Relaxed structures: amorphous SiO2/HfO2 with an oxide layer of 75% W and 25% Mg

Each slab has the added oxide between SiO2 below and HfO2 above. Learned potentials melted, quenched and relaxed it. DFT then relaxed only its middle, for up to 12 steps.

A slab (Hf24Mg2O116Si24W6), relaxed in r2SCAN:
172
Lattice="10.5 0 0 0 10.5 0 0 0 30" pbc="T T F"
O 6.755 5.609 5.175
O 3.919 6.022 5.165
O 9.316 6.219 5.183
O 10.026 8.776 5.181
O 8.464 3.611 5.349
O 1.366 6.71 5.348
O 8.96 0.891 5.564
Si 8.218 5.173 5.748
Si 10.4 7.28 5.749
Si 5.292 5.45 5.848
O 2.693 2.35 5.862
O 5.055 3.831 5.916
O 0.951 0.298 6.029
Si 9.948 10.167 6.032
Si 2.692 6.386 6.199
Si 8.991 2.382 6.268
Si 4.161 2.634 6.534
O 0.071 2.704 6.541
O 4.995 1.237 6.556
Si 1.38 1.749 6.627
O 3.12 7.67 7.093
O 5.401 6.365 7.215
O 5.299 9.043 7.168
O 2.547 5.173 7.293
O 8.339 5.241 7.367
O 10.437 7.407 7.38
O 9.418 9.768 7.53
O 8.08 2.36 7.622
Si 5.199 0.071 7.683
Si 4.609 7.704 7.751
O 3.86 3.095 8.056
O 1.715 1.569 8.191
O 6.625 0.3 8.39
Si 9.597 8.398 8.38
Si 3.162 4.442 8.62
O 8.208 7.57 8.649
O 3.906 0.121 8.661
Si 8.342 5.941 8.808
Si 7.462 1.578 8.902
Si 2.571 0.749 9.305
O 4.471 7.711 9.397
O 4.362 5.135 9.47
O 1.949 4.458 9.698
O 7.122 5.33 9.67
O 8.709 1.147 9.834
O 9.657 5.723 9.764
O 10.257 8.675 9.829
O 6.417 2.376 9.868
O 1.972 9.984 10.003
O 2.924 1.956 10.317
Si 4.415 6.434 10.406
Mg 2.196 8.542 11.118
O 2.901 6.458 11.182
Si 2.066 4.894 11.259
Si 6.84 5.296 11.277
Si 8.759 0.917 11.44
Si 9.727 5.863 11.396
O 5.651 6.433 11.437
Si 9.939 8.866 11.428
Si 6.205 2.409 11.504
O 8.671 9.797 11.69
O 0.588 5.109 11.847
O 10.221 1.394 11.932
Si 3.23 2.197 11.866
O 6.187 3.973 11.859
O 9.905 7.365 11.947
O 8.287 5.433 11.996
O 7.482 1.621 12.115
O 4.8 1.842 12.061
O 2.909 3.807 12.096
O 0.762 9.492 12.2
O 2.29 1.185 12.703
Si 0.796 0.576 12.871
O 0.293 0.487 14.34
O 6.593 2.693 14.778
O 1.406 2.887 15.21
O 0.685 8.196 15.206
O 1.394 5.595 15.339
O 7.761 5.135 15.704
O 7.127 0.033 15.842
O 9.236 2.476 15.931
W 7.619 3.269 16.018
O 3.219 7.595 16.044
O 8.335 7.949 16.018
Hf 0.5 1.272 16.151
O 2.318 0.351 16.425
W 1.766 4.176 16.45
W 1.568 7.327 16.4
O 3.448 4.239 16.615
O 9.724 10.336 16.944
W 7.66 6.527 17.018
W 8.023 9.698 17.02
O 4.433 1.839 17.543
O 6.939 2.974 17.608
O 4.754 9.484 17.563
W 3.611 0.323 17.719
O 1.049 2.716 17.73
O 1.14 5.606 17.733
O 6.103 5.888 17.69
O 1.268 8.36 17.943
O 7.076 8.181 17.964
O 8.913 5.944 18.056
O 7.473 10.479 18.587
O 2.381 0.213 19.132
Mg 5.803 2.301 19.194
O 4.465 3.932 19.485
O 9.641 3.89 19.495
Hf 0.16 5.794 19.53
O 4.342 7.569 19.457
O 9.658 7.755 19.532
Hf 5.881 9.067 19.536
O 4.9 0.443 19.625
O 10.205 0.53 19.617
Hf 5.418 5.735 19.612
Hf 0.584 2.462 19.756
Hf 0.708 9.138 19.752
O 1.523 4.356 20.233
O 6.682 7.236 20.337
O 1.49 7.096 20.351
O 7.421 2.076 20.536
O 6.84 4.726 20.489
Hf 8.614 0.536 20.945
O 2.118 2.05 20.97
O 7.338 9.494 20.98
Hf 3.453 0.48 21.051
Hf 3.299 3.792 21.071
Hf 8.396 3.818 21.07
Hf 3.233 7.637 21.12
Hf 8.446 7.689 21.115
O 2.096 9.381 21.21
O 9.489 5.781 21.406
O 4.193 5.74 21.455
O 4.623 9.2 21.525
O 4.538 2.218 21.613
O 9.843 2.244 21.557
O 9.842 9.259 21.557
O 3.351 0.49 23.196
O 8.602 0.495 23.194
O 3.355 3.991 23.197
O 8.605 3.996 23.195
O 3.357 7.496 23.199
O 8.608 7.488 23.197
O 0.626 0.49 23.39
O 5.876 0.491 23.393
O 0.63 3.991 23.392
O 5.88 3.992 23.391
O 0.635 7.49 23.39
O 5.882 7.489 23.392
Hf 4.762 2.241 23.68
Hf 10.012 2.241 23.677
Hf 4.766 5.74 23.681
Hf 10.014 5.741 23.681
Hf 4.763 9.239 23.681
Hf 10.015 9.239 23.677
Hf 2.097 0.489 24.779
Hf 7.347 0.491 24.778
Hf 2.098 3.988 24.78
Hf 7.349 3.991 24.78
Hf 2.101 7.489 24.782
Hf 7.351 7.489 24.781
O 3.389 2.24 25.149
O 8.639 2.243 25.146
O 3.392 5.738 25.15
O 8.641 9.243 25.145
O 0.949 2.238 25.206
O 6.199 2.242 25.207
O 0.951 5.741 25.21
O 6.202 5.74 25.209
O 8.643 5.74 25.152
O 0.95 9.238 25.206
O 3.392 9.241 25.154
O 6.201 9.239 25.207

A slab (Hf24Mg2O116Si24W6), relaxed in r2SCAN:
172
Lattice="10.5 0 0 0 10.5 0 0 0 30" pbc="T T F"
O 10.116 6.56 5.236
O 10.09 9.16 5.166
O 9.346 1.275 5.25
O 9.196 4.045 5.382
O 2.081 8.043 5.476
Si 0.441 7.893 5.747
O 7.469 5.895 5.916
Si 9.2 10.285 5.942
Si 9.087 5.543 6.027
O 7.614 9.796 6.038
O 4.703 9.292 6.066
O 5.853 1.203 6.232
Si 9.341 2.633 6.171
O 4.55 5.86 6.223
Si 3.198 8.731 6.548
Si 6.062 10.117 6.578
O 5.995 3.833 6.693
Si 6.083 5.442 6.689
O 0.166 2.857 7.073
O 2.293 9.936 7.142
Si 6.465 2.39 7.175
O 8.076 2.392 7.151
O 10.027 10.475 7.347
Si 3.392 6.002 7.424
O 0.282 7.858 7.389
O 1.754 5.787 7.491
O 9.614 5.577 7.604
O 3.493 7.612 7.701
Si 1.002 10.329 8.042
O 6.267 6.156 8.133
Si 0.398 6.431 8.2
O 6.15 9.936 8.194
O 3.85 4.76 8.394
O 1.461 1.271 8.623
Si 0.568 2.601 8.615
O 6.029 2.026 8.693
O 1.521 3.77 9.198
Si 6.472 0.579 9.32
O 1.086 9.406 9.405
O 9.789 2.59 9.61
O 8.032 0.686 9.744
Si 3.007 4.18 9.666
Si 6.425 6.372 9.694
O 0.013 6.591 9.767
O 7.827 7.16 10.034
O 5.087 7.125 10.213
O 6.491 4.903 10.372
O 3.699 2.974 10.496
Si 8.805 1.815 10.63
O 5.747 0.194 10.668
O 2.93 5.438 10.653
Si 9.208 6.662 10.778
Si 1.95 9.284 10.785
O 3.221 10.287 10.826
O 2.65 7.85 10.996
Si 3.776 6.73 11.111
O 7.75 2.836 11.368
O 8.863 5.209 11.421
Si 7.446 4.413 11.588
Si 4.553 -0.001 11.701
O 9.636 1.005 11.759
Si 3.385 2.591 12.05
O 0.982 9.545 12.021
O 1.799 2.067 12.066
O 9.549 7.589 12.063
O 4.344 1.375 12.527
O 4.365 6.429 12.572
O 4.99 9.332 12.737
Hf 9.626 9.609 12.669
O 6.633 4.884 12.936
O 9.946 3.397 13.086
O 3.541 3.773 13.087
O 7.618 9.708 13.166
W 0.497 2.095 13.38
Si 5.582 5.999 13.54
Si 6.27 8.991 13.696
O 6.421 7.376 13.832
Mg 10.243 6.541 13.92
O 10.245 0.543 14.12
O 1.481 5.844 14.307
O 10.063 8.542 14.472
O 1.523 2.77 14.675
Hf 2.75 4.554 14.756
O 4.803 5.468 14.867
O 9.079 5.359 15.023
O 8.01 2.768 15.055
Mg 7.048 1.016 15.228
O 6.016 9.683 15.172
W 10.05 9.722 15.915
O 8.528 0.046 16.076
W 8.459 4.113 16.11
O 3.554 10.172 16.087
O 5.581 1.832 16.277
O 0.955 0.241 16.355
O 3.281 4.537 16.708
O 6.923 4.962 16.66
O 5.075 7.579 16.738
W 4.945 9.365 16.878
O 9.961 3.655 17.033
Hf 5.004 5.462 17.003
O 10.082 8.553 17.253
Hf 2.424 0.423 17.769
O 7.644 2.644 17.758
O 6.11 10.373 17.872
W 5.987 2.106 18.01
O 5.148 3.709 18.355
O 3.848 9.408 18.422
O 1.603 2.152 18.541
O 4.069 1.427 18.73
O 8.666 0.033 18.908
O 4.516 6.088 18.889
O 8.709 4.911 19.002
Hf 10.275 3.717 19.089
O 1.527 4.742 19.097
O 1.226 10.068 19.058
Hf 3.134 3.418 19.328
Hf 9.806 8.964 19.311
O 8.199 7.83 19.597
O 6.36 1.595 19.838
O 0.126 7.317 20.188
O 5.379 8.197 20.243
Hf 4.951 10.332 20.164
O 9.97 2.148 20.308
Hf 8.235 0.896 20.544
Hf 8.512 6.162 20.486
Hf 1.304 0.961 20.617
W 4.778 6.578 20.613
Hf 1.529 6.08 20.665
O 2.604 2.442 20.868
O 3.419 4.87 20.922
O 6.492 5.638 20.909
O 3.121 7.323 21.006
O 3.164 10.296 21.022
O 10.252 4.88 21.055
O 6.749 10.082 21.137
O 10.057 10.126 21.078
O 1.391 0.857 22.708
O 4.902 0.852 22.713
O 8.402 0.856 22.71
O 1.386 6.105 22.705
O 4.902 6.102 22.707
O 8.39 6.107 22.708
O 1.391 3.581 22.899
O 4.894 3.576 22.897
O 8.392 3.58 22.901
O 1.397 8.831 22.895
O 4.899 8.829 22.9
O 8.398 8.83 22.905
Hf 3.143 4.695 23.186
Hf 6.643 4.699 23.191
Hf 10.14 4.699 23.189
Hf 3.148 9.947 23.192
Hf 6.65 9.947 23.194
Hf 10.147 9.951 23.192
Hf 1.392 2.114 24.29
Hf 4.895 2.114 24.292
Hf 8.394 2.114 24.292
Hf 1.394 7.365 24.285
Hf 4.896 7.361 24.289
Hf 8.396 7.362 24.293
O 3.144 0.822 24.659
O 6.651 0.824 24.663
O 10.147 0.823 24.666
O 3.143 3.263 24.717
O 6.64 3.265 24.721
O 10.142 3.266 24.719
O 3.144 6.072 24.651
O 6.645 6.072 24.665
O 10.141 6.073 24.661
O 3.144 8.512 24.717
O 6.644 8.513 24.722
O 10.15 8.514 24.719

A slab (Hf24Mg2O116Si24W6), relaxed in r2SCAN:
172
Lattice="10.5 0 0 0 10.5 0 0 0 30" pbc="T T F"
O 8.869 8.301 5.301
O 10.175 5.834 5.422
O 6.502 7.397 5.548
O 0.759 0.532 5.558
O 0.396 3.266 5.604
O 6.655 10.052 5.551
O 6.299 2.237 5.687
O 8.28 4 5.702
O 0.887 8.255 5.862
Si 7.415 8.677 5.945
Si 10.03 7.358 5.988
Si 9.808 4.388 6.096
O 5.803 4.938 6.1
Si 6.811 3.659 6.294
Si 0.844 1.93 6.409
Si 6.358 0.833 6.532
Si 0.954 9.727 6.544
Si 6.037 6.415 6.743
O 2.39 1.992 6.971
O 4.859 0.7 7.248
O 2.43 9.941 7.212
O 7.738 0.859 7.43
O 4.779 7.23 7.385
O 10.222 1.77 7.608
O 9.678 7.114 7.552
O 7.6 8.695 7.587
O 10.159 9.803 7.566
Si 3.263 0.778 7.682
O 9.866 4.404 7.711
O 6.827 3.411 7.89
O 7.197 6.24 7.902
Si 9.21 0.554 8.077
Si 8.287 7.394 8.32
O 2.878 5.903 8.452
O 4.265 3.652 8.709
Si 3.914 7.117 8.728
Si 5.789 3.233 9.103
O 1.514 3.743 9.143
Si 10.418 4.142 9.214
O 3.103 0.956 9.306
Si 2.952 4.479 9.258
O 3.121 8.389 9.308
O 5.875 1.654 9.384
O 9.09 0.459 9.668
O 4.919 6.645 9.927
O 8.713 7.531 9.874
O 9.521 3.03 10.022
O 10.354 5.515 10.075
O 6.236 4.065 10.417
O 0.85 7.957 10.553
Si 10.048 6.983 10.669
Si 6.072 0.887 10.782
Si 9.014 1.653 10.754
O 3.263 4.828 10.836
Si 2.392 8.4 10.772
Si 3.086 0.889 10.938
O 6.29 9.84 10.914
O 7.478 1.691 11.315
Si 4.182 6.103 11.273
O 2.551 9.896 11.364
O 4.589 1.203 11.509
O 2.042 1.956 11.633
O 3.189 7.319 11.747
O 10.02 1.283 11.982
Si 6.416 4.418 11.974
O 7.981 4.748 12.273
O 5.36 5.641 12.299
O 9.735 6.934 12.253
Si 0.736 2.19 12.583
O 0.05 3.693 12.618
Mg 6.321 9.25 12.7
O 6.03 3.2 12.986
Si 9.144 4.168 13.288
O 7.483 7.853 13.291
O 7.198 0.357 13.638
O 4.726 8.927 13.825
O 8.423 2.92 14.05
W 8.958 7.217 13.984
O 1.137 1.894 14.131
W 6.767 1.954 14.183
O 9.463 5.389 14.303
O 10.138 8.485 14.444
O 5.079 1.56 14.73
O 2.345 7.86 15.25
W 4.04 8.441 15.363
O 8.264 7.108 15.718
O 5.398 4.088 15.815
O 1.381 10.491 15.785
W 1.222 1.792 16.041
O 7.112 1.905 16.107
O 0.63 3.59 16.092
O 4.979 7.087 16.088
O 9.743 1.439 16.215
O 3 2.204 16.25
Hf 0.671 8.704 16.256
O 3.985 9.801 16.475
Hf 4.948 2.081 16.699
O 3.172 5.439 16.715
O 6.875 9.905 16.742
W 8.357 0.473 16.934
Hf 1.27 5.162 16.983
O 0.107 6.78 16.976
O 9.459 9.487 17.032
W 5.043 5.317 17.052
O 6.694 5.878 17.428
Hf 8.555 6.751 17.651
O 1.289 1.565 18.016
O 4.933 3.601 18.122
O 1.549 9.044 18.058
O 4.959 0.876 18.304
Mg 3.233 10.172 18.392
O 8.77 4.962 18.536
O 8.01 0.897 18.599
O 7.732 8.271 18.732
O 1.326 4.726 18.848
Hf 6.243 9.869 18.806
O 4.587 5.826 18.978
O 4.577 8.814 19.163
O 10.122 7.364 19.796
Hf 0.919 9.026 19.938
Hf 1.329 1.895 19.977
O 9.922 2.499 20.143
Hf 8.544 3.865 20.132
Hf 4.532 3.988 20.091
O 2.21 0.061 20.239
O 3.065 2.724 20.261
Hf 1.117 5.981 20.351
Hf 4.47 7.224 20.387
O 2.326 7.675 20.393
O 6.487 4.106 20.683
Hf 8.15 8.233 20.706
O 6.815 9.885 20.703
O 6.402 7.245 20.756
O 9.782 9.764 20.832
O 9.903 5.062 20.935
O 3.106 5.305 20.888
O 1.17 1.206 22.446
O 4.673 1.201 22.445
O 8.178 1.205 22.449
O 1.173 6.456 22.458
O 4.675 6.452 22.454
O 8.181 6.454 22.453
O 4.673 3.925 22.643
O 8.178 3.928 22.648
O 1.177 9.176 22.646
O 4.678 9.174 22.64
O 8.182 9.177 22.643
O 1.177 3.929 22.654
Hf 2.926 5.043 22.941
Hf 6.426 5.042 22.935
Hf 9.928 5.045 22.942
Hf 2.928 10.291 22.925
Hf 6.429 10.292 22.929
Hf 9.929 10.296 22.932
Hf 1.175 2.454 24.036
Hf 4.674 2.454 24.031
Hf 8.176 2.456 24.035
Hf 1.178 7.71 24.041
Hf 4.679 7.708 24.035
Hf 8.18 7.708 24.036
O 2.923 1.16 24.396
O 6.425 1.161 24.402
O 9.925 1.163 24.406
O 2.928 6.415 24.412
O 6.431 6.412 24.406
O 9.927 6.415 24.416
O 2.927 3.602 24.468
O 6.422 3.602 24.458
O 9.925 3.605 24.468
O 2.931 8.857 24.459
O 6.429 8.854 24.457
O 9.929 8.859 24.463

A slab (Hf24Mg2O116Si24W6), relaxed in r2SCAN:
172
Lattice="10.5 0 0 0 10.5 0 0 0 30" pbc="T T F"
O 4.819 0.511 5.226
O 2.461 5.691 5.389
O 5.513 8.206 5.377
O 7.657 6.452 5.531
O 1.726 8.403 5.492
O 7.354 10.024 5.493
O 10.147 10.12 5.465
O 2.208 0.648 5.553
O 3.628 3.132 5.58
O 5.112 5.533 5.566
O 10.402 6.494 5.759
Si 5.764 9.775 5.821
Si 3.611 1.467 5.902
Si 3.704 4.766 5.992
Si 6.106 6.777 5.969
Si 1.471 6.856 6.027
Si 1.202 9.896 5.972
Si 8.765 9.824 6.31
Si 8.962 6.721 6.501
O 8.879 8.307 6.906
O 5.441 9.821 7.428
O 8.666 0.412 7.5
O 3.866 1.414 7.502
O 8.414 3.063 7.647
O 3.632 4.993 7.612
O 1.766 6.825 7.636
O 6.324 6.992 7.575
O 1.096 9.805 7.576
O 8.94 5.704 7.781
Si 5.03 0.634 8.319
Si 7.987 1.631 8.297
O 6.371 1.542 8.369
O 6.033 4.382 8.396
Si 3.048 6.274 8.457
Si 8.961 4.293 8.577
Si 6.414 5.818 8.667
O 4.09 7.516 8.656
O 0.04 3.918 8.938
Si 1.067 10.12 9.164
O 1.06 1.263 9.419
O 4.499 10.38 9.616
Si 3.906 8.843 9.709
O 10.193 9.472 9.749
O 8.425 1.414 9.831
O 2.312 9.231 9.828
O 2.635 5.894 9.945
Si 0.657 2.776 10.002
O 8.26 4.532 9.975
O 6.597 6.555 10.083
O 1.942 3.487 10.685
O 7.652 8.861 10.678
O 4.878 8.367 10.961
Si 9.247 9.142 11.023
Si 6.416 7.858 11.083
Si 2.286 4.98 11.211
O 10.182 2.487 11.301
Si 8.899 1.514 11.352
Mg 7.818 5.523 11.492
O 9.888 7.857 11.765
O 9.24 0.017 11.92
O 1.073 5.724 11.985
O 3.643 4.897 12.107
O 7.725 2.115 12.309
O 6.75 7.108 12.445
Si 10.336 6.541 12.663
O 9.057 5.653 12.928
O 5.309 2.974 12.973
O 2.785 0.882 13.148
Si 6.619 2.189 13.449
Si 4.341 4.242 13.41
O 6.167 0.686 13.966
O 0.481 7.22 14.018
O 3.042 3.617 14.219
O 5.242 5.213 14.27
Mg 6.582 6.571 14.25
W 2.302 0.57 14.746
O 0.869 1.889 14.849
O 7.326 2.895 14.762
O 0.577 4.593 14.857
O 3.939 9.804 14.918
O 6.155 8.304 15.13
O 1.265 9.519 15.054
Si 0.671 8.041 15.338
W 5.674 9.97 15.277
W 1.673 3.46 15.469
O 7.568 5.745 15.785
O 7.875 10.161 15.753
O 3.117 1.597 15.948
W 7.4 4.053 16.212
O 9.825 8.184 16.242
O 3.19 4.89 16.326
O 1.806 7.287 16.32
O 5.506 0.045 16.974
W 8.905 9.664 17.092
O 8.764 3.675 17.227
O 5.923 3.822 17.19
O 10.349 0.171 17.268
O 1.162 3.583 17.256
W 2.994 6.293 17.309
O 4.397 7.408 17.455
O 7.847 10.434 18.384
O 1.792 6.046 18.73
O 9.108 8.444 18.683
O 4.148 5.322 18.843
O 4.418 1.996 18.948
Hf 5.766 0.398 18.966
Hf 0.13 3.611 18.997
O 9.616 1.915 19.07
O 6.878 2.125 19.083
O 6.817 5.472 19.075
O 9.738 5.487 19.069
O 1.349 8.958 19.097
O 1.612 1.875 19.16
O 6.218 8.833 19.151
Hf 0.345 0.329 19.349
Hf 5.542 3.686 19.279
Hf 5.524 7.01 19.269
Hf 0.091 7.242 19.427
O 4.03 10.404 20.176
Hf 7.927 8.971 20.445
Hf 3.069 1.825 20.453
Hf 8.208 1.905 20.548
Hf 2.839 5.378 20.538
O 3.949 7.292 20.487
Hf 8.198 5.418 20.572
Hf 2.736 8.928 20.589
O 9.345 0.01 20.694
O 9.219 3.676 20.728
O 1.379 3.99 20.698
O 3.986 3.691 20.768
O 6.751 0.229 20.94
O 9.225 7.278 20.875
O 1.598 0.193 21.04
O 6.704 3.759 21.02
O 1.448 7.153 21.02
O 6.709 7.178 21.004
O 2.626 1.956 22.633
O 2.621 5.455 22.633
O 2.627 8.969 22.634
O 7.878 1.957 22.651
O 7.873 5.46 22.651
O 7.882 8.966 22.652
O 0.096 1.957 22.838
O 5.352 1.959 22.843
O 0.093 5.456 22.834
O 5.348 5.46 22.837
O 0.099 8.958 22.839
O 5.353 8.961 22.843
Hf 1.213 0.209 23.12
Hf 6.467 0.21 23.137
Hf 1.209 3.707 23.117
Hf 6.463 3.709 23.133
Hf 1.208 7.207 23.116
Hf 6.463 7.21 23.134
Hf 3.873 1.958 24.224
Hf 9.13 1.954 24.234
Hf 3.871 5.458 24.222
Hf 9.127 5.455 24.233
Hf 3.875 8.962 24.222
Hf 9.132 8.957 24.234
O 2.582 0.213 24.595
O 7.836 0.209 24.613
O 2.578 3.71 24.59
O 7.832 3.708 24.607
O 2.579 7.211 24.585
O 7.833 7.209 24.608
O 10.275 7.203 24.649
O 5.022 0.209 24.656
O 10.279 0.206 24.654
O 5.018 3.711 24.651
O 10.275 3.705 24.652
O 5.018 7.209 24.653

A slab (Hf24Mg2O116Si24W6), relaxed in r2SCAN:
172
Lattice="10.5 0 0 0 10.5 0 0 0 30" pbc="T T F"
O 3.032 5.545 5.237
O 3.666 2.724 5.314
O 1.016 7.548 5.271
O 8.821 7.913 5.538
O 10.329 9.98 5.462
O 4.324 0.111 5.698
O 6.169 8.656 5.662
O 1.853 0.997 5.845
O 6.963 6.157 5.902
Si 2.386 6.914 5.919
O 3.54 8.05 5.899
Si 10.304 8.427 5.94
O 9.912 2.078 5.958
Si 3.625 4.202 6.003
Si 3.38 1.358 6.165
Si 7.364 7.682 6.205
Si 4.714 9.126 6.243
Si 0.332 0.782 6.28
O 7.902 3.769 6.39
O 5.187 4.408 6.37
O 10.488 4.592 6.682
Si 6.7 4.818 6.748
Si 9.413 3.357 6.825
O 2.556 3.998 7.226
O 1.871 6.428 7.402
Si 1.29 4.928 7.638
O 10.494 8.426 7.57
O 3.558 1.579 7.772
O 7.48 7.823 7.805
O 4.841 9.188 7.844
O 0.295 0.471 7.884
O 9.469 2.91 8.386
O 6.757 5.049 8.359
Si 10.331 9.633 8.659
O 4.723 3.605 8.986
Si 4.295 2.075 9.089
O 0.924 4.545 9.146
O 8.806 9.597 9.179
O 5.473 0.976 9.271
Si 7.686 8.424 9.31
Si 5.117 9.88 9.275
Si 5.673 4.769 9.533
Si 10.306 3.481 9.677
O 6.376 9.134 9.902
O 0.764 9.381 9.94
O 4.794 6.056 10.073
O 3.82 9.648 10.198
O 3.26 1.985 10.293
O 0.592 2.249 10.433
O 8.003 7.343 10.484
O 9.432 4.308 10.728
O 6.083 4.354 11.077
Si 1.978 1.969 11.215
Si 0.999 9.456 11.518
O 1.977 0.371 11.747
Si 5.083 5.575 11.66
Si 3.443 9.695 11.766
O 2.275 8.558 11.957
Si 7.656 7.12 12.084
Si 9.742 4.769 12.288
O 0.862 5.055 12.37
O 3.681 5.183 12.39
O 6.093 6.652 12.352
O 10.182 9.429 12.377
O 2.262 2.91 12.456
O 8.762 6.033 12.55
O 4.567 10.051 12.75
O 9.205 3.401 13.033
Si 2.294 4.465 12.957
O 7.791 8.501 12.977
O 7.238 1.06 13.227
Mg 6.26 9.827 13.677
O 6.373 3.71 13.844
W 7.714 2.653 13.874
W 9.377 9.121 14.144
O 2.948 7.562 14.462
O 2.298 4.371 14.56
O 10.179 5.106 14.793
O 9.752 7.619 14.77
O 0.376 10.085 14.829
O 5.407 8.676 15.052
O 8.229 9.921 15.287
O 8.186 2.344 15.557
W 4.112 7.661 15.702
W 0.963 4.766 15.889
O 4.624 5.919 16.099
O 2.461 0.556 16.41
O 1.421 6.261 16.584
O 6.076 0.652 16.675
W 0.842 10.334 16.665
Hf 7.917 0.832 16.947
Mg 4.274 0.173 16.982
O 10.136 1.046 17.015
O 0.074 3.719 17.096
O 6.571 4.29 17.112
O 3.421 8.643 17.077
O 0.033 8.779 17.123
Si 5.782 5.674 17.27
O 6.427 7.155 17.412
O 3.014 3.747 17.459
O 8.134 2.14 18.547
O 8.197 10.003 18.623
O 5.103 5.275 18.747
O 1.35 10.11 18.751
O 1.427 2.223 18.897
O 8.553 7.431 18.943
O 4.412 10.379 18.878
O 8.417 4.645 19.018
O 1.424 7.527 19.037
O 4.674 2.665 19.128
W 2.863 3.388 19.146
Hf 10.062 3.45 19.067
Hf 6.592 3.57 19.066
Hf 6.784 8.403 19.06
O 1.326 4.655 19.155
Hf 10.199 8.54 19.186
O 4.856 7.847 19.29
Hf 3.09 8.703 19.306
Hf 8.209 0.738 20.347
Hf 1.268 0.8 20.441
O 9.963 1.868 20.413
Hf 4.777 0.972 20.465
O 6.606 1.933 20.535
Hf 8.463 6.001 20.484
Hf 1.392 6.1 20.518
Hf 4.897 6.202 20.526
O 2.974 1.953 20.715
O 3.25 4.613 20.698
O 6.749 7.147 20.661
O 10.161 7.146 20.777
O 3.096 7.179 20.835
O 6.607 9.859 20.763
O 10.062 9.857 20.786
O 6.535 4.626 20.86
O 10.084 4.576 20.912
O 2.942 9.902 20.927
O 1.323 0.477 22.547
O 4.83 0.479 22.542
O 1.319 5.725 22.548
O 4.829 5.724 22.544
O 8.325 5.723 22.547
O 8.333 0.473 22.551
O 1.323 3.2 22.736
O 4.826 3.203 22.737
O 8.324 3.196 22.737
O 8.333 8.449 22.739
O 1.327 8.452 22.739
O 4.831 8.454 22.727
Hf 3.074 4.32 23.029
Hf 6.577 4.321 23.031
Hf 10.073 4.319 23.029
Hf 3.08 9.572 23.026
Hf 6.584 9.572 23.026
Hf 10.08 9.572 23.037
Hf 1.326 1.736 24.128
Hf 4.827 1.737 24.126
Hf 8.326 1.735 24.132
Hf 1.324 6.986 24.128
Hf 4.827 6.989 24.121
Hf 8.326 6.984 24.129
O 3.082 0.448 24.493
O 6.578 0.448 24.495
O 10.081 0.447 24.508
O 3.075 5.7 24.494
O 6.578 5.698 24.5
O 10.075 5.695 24.5
O 3.075 2.888 24.556
O 6.575 2.889 24.561
O 10.074 2.887 24.557
O 3.081 8.139 24.55
O 6.575 8.139 24.551
O 10.077 8.137 24.564
